Relaxed point defects in Bi2Si2O7 (C2/m)

Each is one defect in a periodic cell, named by the atoms that it adds and removes. Nearby atoms may have rearranged, and its site needn't be the most stable one. Unless it was free, the lattice is the bulk crystal's, which may come from another functional.

One interstitial Al atom (AlBi16O56Si16, charge +3), loosely relaxed in r2SCAN:
89
Lattice="5.4396 0 9.297 7.0934 9.2706 0.015 -7.0934 9.2706 -0.015" pbc="T T T"
Bi 0.053 2.878 0.001
Bi -3.592 7.515 0.088
Bi 3.47 7.491 0.634
O 1.648 1.458 0.991
O 1.677 10.716 0.981
O -1.859 5.979 1.077
O 4.831 12.561 1.066
O -1.878 15.212 1.132
O -2.828 9.517 1.21
O 4.267 9.493 1.237
O -2.223 12.53 1.168
O 0.74 13.871 1.221
O 0.646 4.58 1.34
O 1.331 8.075 1.343
O 1.589 17.291 1.503
Si -2.364 4.657 1.925
Si 1.192 0.261 1.989
Si 4.692 4.646 1.995
Si 1.17 9.547 2.021
O 3.107 5.031 2.301
O 6.683 9.723 2.287
O -0.403 9.914 2.325
O 3.161 14.3 2.321
Si -1.978 9.542 2.613
Si 1.58 13.906 2.637
Si 1.548 4.661 2.707
Si 5.099 9.498 2.667
O -1.484 4.591 3.304
O 4.797 8.026 3.29
O -2.151 8.055 3.254
O 1.965 0.3 3.445
O 5.524 4.616 3.415
O 2.03 9.506 3.416
O 1.037 5.99 3.539
O 1.422 12.523 3.455
O 1.048 15.201 3.478
O 1.463 3.3 3.589
O 4.65 10.737 3.625
O -2.491 10.698 3.665
Bi 2.73 16.782 3.856
Bi 2.781 7.519 4.516
Bi -0.743 6.442 4.637
Bi 6.251 6.362 4.65
Bi -0.845 12.065 4.635
Bi 6.268 12.145 4.631
Bi 2.691 11.134 4.82
Bi 2.679 1.819 4.916
O 0.777 7.842 5.636
O 4.409 12.787 5.595
O 8.074 7.756 5.727
O 4.411 3.306 5.804
O 4.14 5.994 5.766
O -0.092 4.694 5.884
O 3.433 9.094 5.911
O 0.498 10.53 5.923
O 7.035 4.685 5.962
O 7.683 10.471 5.995
O 3.376 15.325 6.005
O 3.341 18.081 5.958
Si 3.908 4.629 6.618
Si 7.452 9.024 6.641
Si 0.325 9.08 6.623
Si 3.766 13.852 6.625
Al 9.439 7.286 6.923
O 5.88 8.697 6.918
O 2.319 4.375 6.958
O -1.245 8.729 7.005
O 2.327 13.106 6.953
Si 4.311 9.061 7.294
Si 0.891 13.856 7.279
Si 7.824 13.902 7.319
Si 4.275 18.302 7.3
O 8.394 6.077 7.867
O 4.034 1.189 7.988
O 4.722 4.697 8.042
O 8.386 8.799 7.989
O 1.197 9.098 8.011
O 4.144 10.502 8.012
O 4.698 13.983 7.974
O 0.491 5.998 8.152
O 7.339 12.582 8.154
O 3.661 17.004 8.179
O 3.849 7.818 8.274
O 7.356 3.57 8.381
Bi 1.971 11.137 9.101
Bi 9.065 11.091 9.07
Bi 5.362 6.427 9.288
Bi 5.495 12.054 9.281
Bi 5.434 15.622 9.292

One interstitial Al atom (AlBi16O56Si16, charge +1), loosely relaxed in r2SCAN:
89
Lattice="5.4396 0 9.297 7.0934 9.2706 0.015 -7.0934 9.2706 -0.015" pbc="T T T"
Bi -0.016 2.839 0.076
Bi -3.599 7.498 0.058
O -1.85 5.993 1.007
O -5.341 10.746 1.047
O 1.614 10.664 1.021
O 4.833 12.576 1.024
O -2.079 12.531 1.119
O 0.732 4.683 1.229
O -2.792 9.437 1.165
O 0.743 13.992 1.203
O 1.39 17.337 1.183
O 5.183 5.969 1.25
Bi 3.243 7.329 1.324
O 0.943 8.088 1.427
O 4.295 9.325 1.412
Si 1.212 0.217 1.944
Si -2.347 4.676 1.87
Si -2.34 13.857 1.997
Si 1.023 9.567 2.079
O 3.136 4.741 2.342
O 6.734 9.877 2.262
O 3.188 14.291 2.297
O -0.489 10.085 2.445
Si -2.049 9.567 2.612
Si 1.593 13.994 2.614
Si 1.519 4.609 2.658
Si 5.216 9.531 2.774
O -1.419 4.606 3.218
O 1.981 0.101 3.4
O -2.116 8.128 3.351
O 1.971 9.509 3.421
O 1.35 12.601 3.401
O -1.505 13.872 3.408
O 1.218 3.248 3.471
O 1.135 5.955 3.539
O -2.661 10.793 3.502
O 1.136 15.309 3.47
O 4.648 10.828 3.585
O 5.181 8.181 3.667
Bi 2.843 16.763 4.266
Bi 2.896 7.489 4.427
Bi -0.828 12.017 4.548
Bi -0.664 6.461 4.614
Bi 6.215 12.214 4.647
Bi 6.331 6.343 4.714
Bi 2.655 1.826 4.811
Bi 2.673 11.149 4.788
O 4.302 13.017 5.5
O 0.707 7.88 5.59
O 4.299 5.894 5.737
O 4.383 3.209 5.778
O 7.629 10.459 5.84
O -0.021 13.729 5.847
O 3.474 18.429 5.804
O -0.048 4.731 5.895
O 8.158 7.76 5.854
O 3.459 9.282 5.871
O 0.55 10.557 5.876
O 3.13 15.375 6.275
Si 3.968 4.561 6.601
Si 0.321 9.119 6.586
Si 7.435 9.079 6.606
Si 3.678 13.888 6.696
O 2.367 4.465 6.944
O 5.87 8.702 6.878
O -1.249 8.847 7.013
O 2.307 13.047 7.084
Si 0.779 4.644 7.316
Si 4.308 9.125 7.252
Si 0.779 13.665 7.265
Si 4.252 18.401 7.254
Al 9.139 7.208 7.418
O 8.001 5.895 7.897
O 4.795 4.609 8.019
O 8.302 8.9 7.986
O 1.218 9.124 7.965
O 4.685 13.97 7.984
O 4.02 1.244 8.057
O 10.728 7.846 8.089
O 4.217 10.531 8.054
O 7.431 12.563 8.137
O 0.475 6.004 8.161
O 3.8 7.847 8.166
O 7.261 3.266 8.259
Bi 1.96 11.098 9.092
Bi 5.39 6.49 9.195
Bi 9.038 10.887 9.173
Bi 5.516 12.122 9.273
Bi 5.375 15.724 9.282

One interstitial Al atom (AlBi16O56Si16, charge +2, atomic moments summing to 0.8 μB), loosely relaxed in r2SCAN:
89
Lattice="5.4396 0 9.297 7.0934 9.2706 0.015 -7.0934 9.2706 -0.015" pbc="T T T"
Bi -0.004 2.833 0.061
Bi -3.616 7.514 0.097
O 1.72 1.483 1.046
O -1.865 5.973 1.029
O 1.653 10.72 1.017
O 4.807 12.555 1.043
O -2.128 12.536 1.136
O 0.721 4.654 1.247
O 5.173 5.97 1.224
Bi 3.309 7.394 1.222
O -2.802 9.465 1.184
O 0.733 13.951 1.221
O 1.401 17.338 1.213
O 1.06 8.122 1.356
O 4.281 9.396 1.357
Si 1.201 0.229 1.949
Si -2.362 4.657 1.891
Si 1.073 9.588 2.049
Si -2.359 13.875 1.999
O 6.72 9.854 2.292
O 3.177 14.287 2.322
O 3.129 4.838 2.357
O -0.454 10.063 2.409
Si -2.018 9.574 2.614
Si 1.584 13.972 2.632
Si 1.519 4.626 2.672
Si 5.179 9.541 2.744
O -1.43 4.596 3.242
O -2.101 8.121 3.33
O 1.988 0.136 3.397
O 2.006 9.505 3.402
O 1.37 12.587 3.449
O -1.513 13.881 3.407
O 1.267 3.268 3.506
O 1.103 5.979 3.527
O 5.037 8.124 3.523
O 1.108 15.29 3.475
O -2.604 10.782 3.552
O 4.646 10.808 3.614
Bi 2.851 16.775 4.2
Bi 2.856 7.519 4.52
Bi -0.685 6.449 4.605
Bi -0.854 12.041 4.59
Bi 6.321 6.358 4.685
Bi 6.232 12.188 4.655
Bi 2.658 1.813 4.832
Bi 2.668 11.164 4.785
O 4.317 12.962 5.509
O 0.794 7.834 5.622
O 4.361 3.275 5.764
O 4.211 5.968 5.758
O 8.145 7.741 5.831
O 3.458 18.368 5.81
O -0.072 4.727 5.896
O 3.435 9.172 5.887
O 0.55 10.518 5.86
O 7.659 10.452 5.916
O -0.046 13.826 5.893
O 3.174 15.364 6.202
Si 3.928 4.606 6.606
Si 7.443 9.047 6.635
Si 0.342 9.09 6.592
Si 3.691 13.875 6.674
O 5.869 8.684 6.878
O 2.335 4.467 6.961
O -1.232 8.775 6.967
O 2.301 13.057 7.044
Si 4.275 18.362 7.241
Si 0.747 4.657 7.322
Al 9.202 7.2 7.312
Si 4.309 9.089 7.272
Si 0.799 13.713 7.287
O 4.06 1.216 8.024
O 4.766 4.636 8.017
O 8.116 5.922 7.964
O 8.322 8.826 8.005
O 1.214 9.115 7.982
O 4.188 10.524 8.005
O 4.679 13.971 7.977
O 3.655 17.078 8.077
O 0.457 6.019 8.167
O 3.803 7.833 8.211
O 7.395 12.584 8.152
O 7.268 3.314 8.27
Bi 9.039 10.952 9.117
Bi 1.96 11.106 9.094
Bi 5.365 6.464 9.218
Bi 5.496 12.115 9.274
Bi 5.392 15.711 9.282
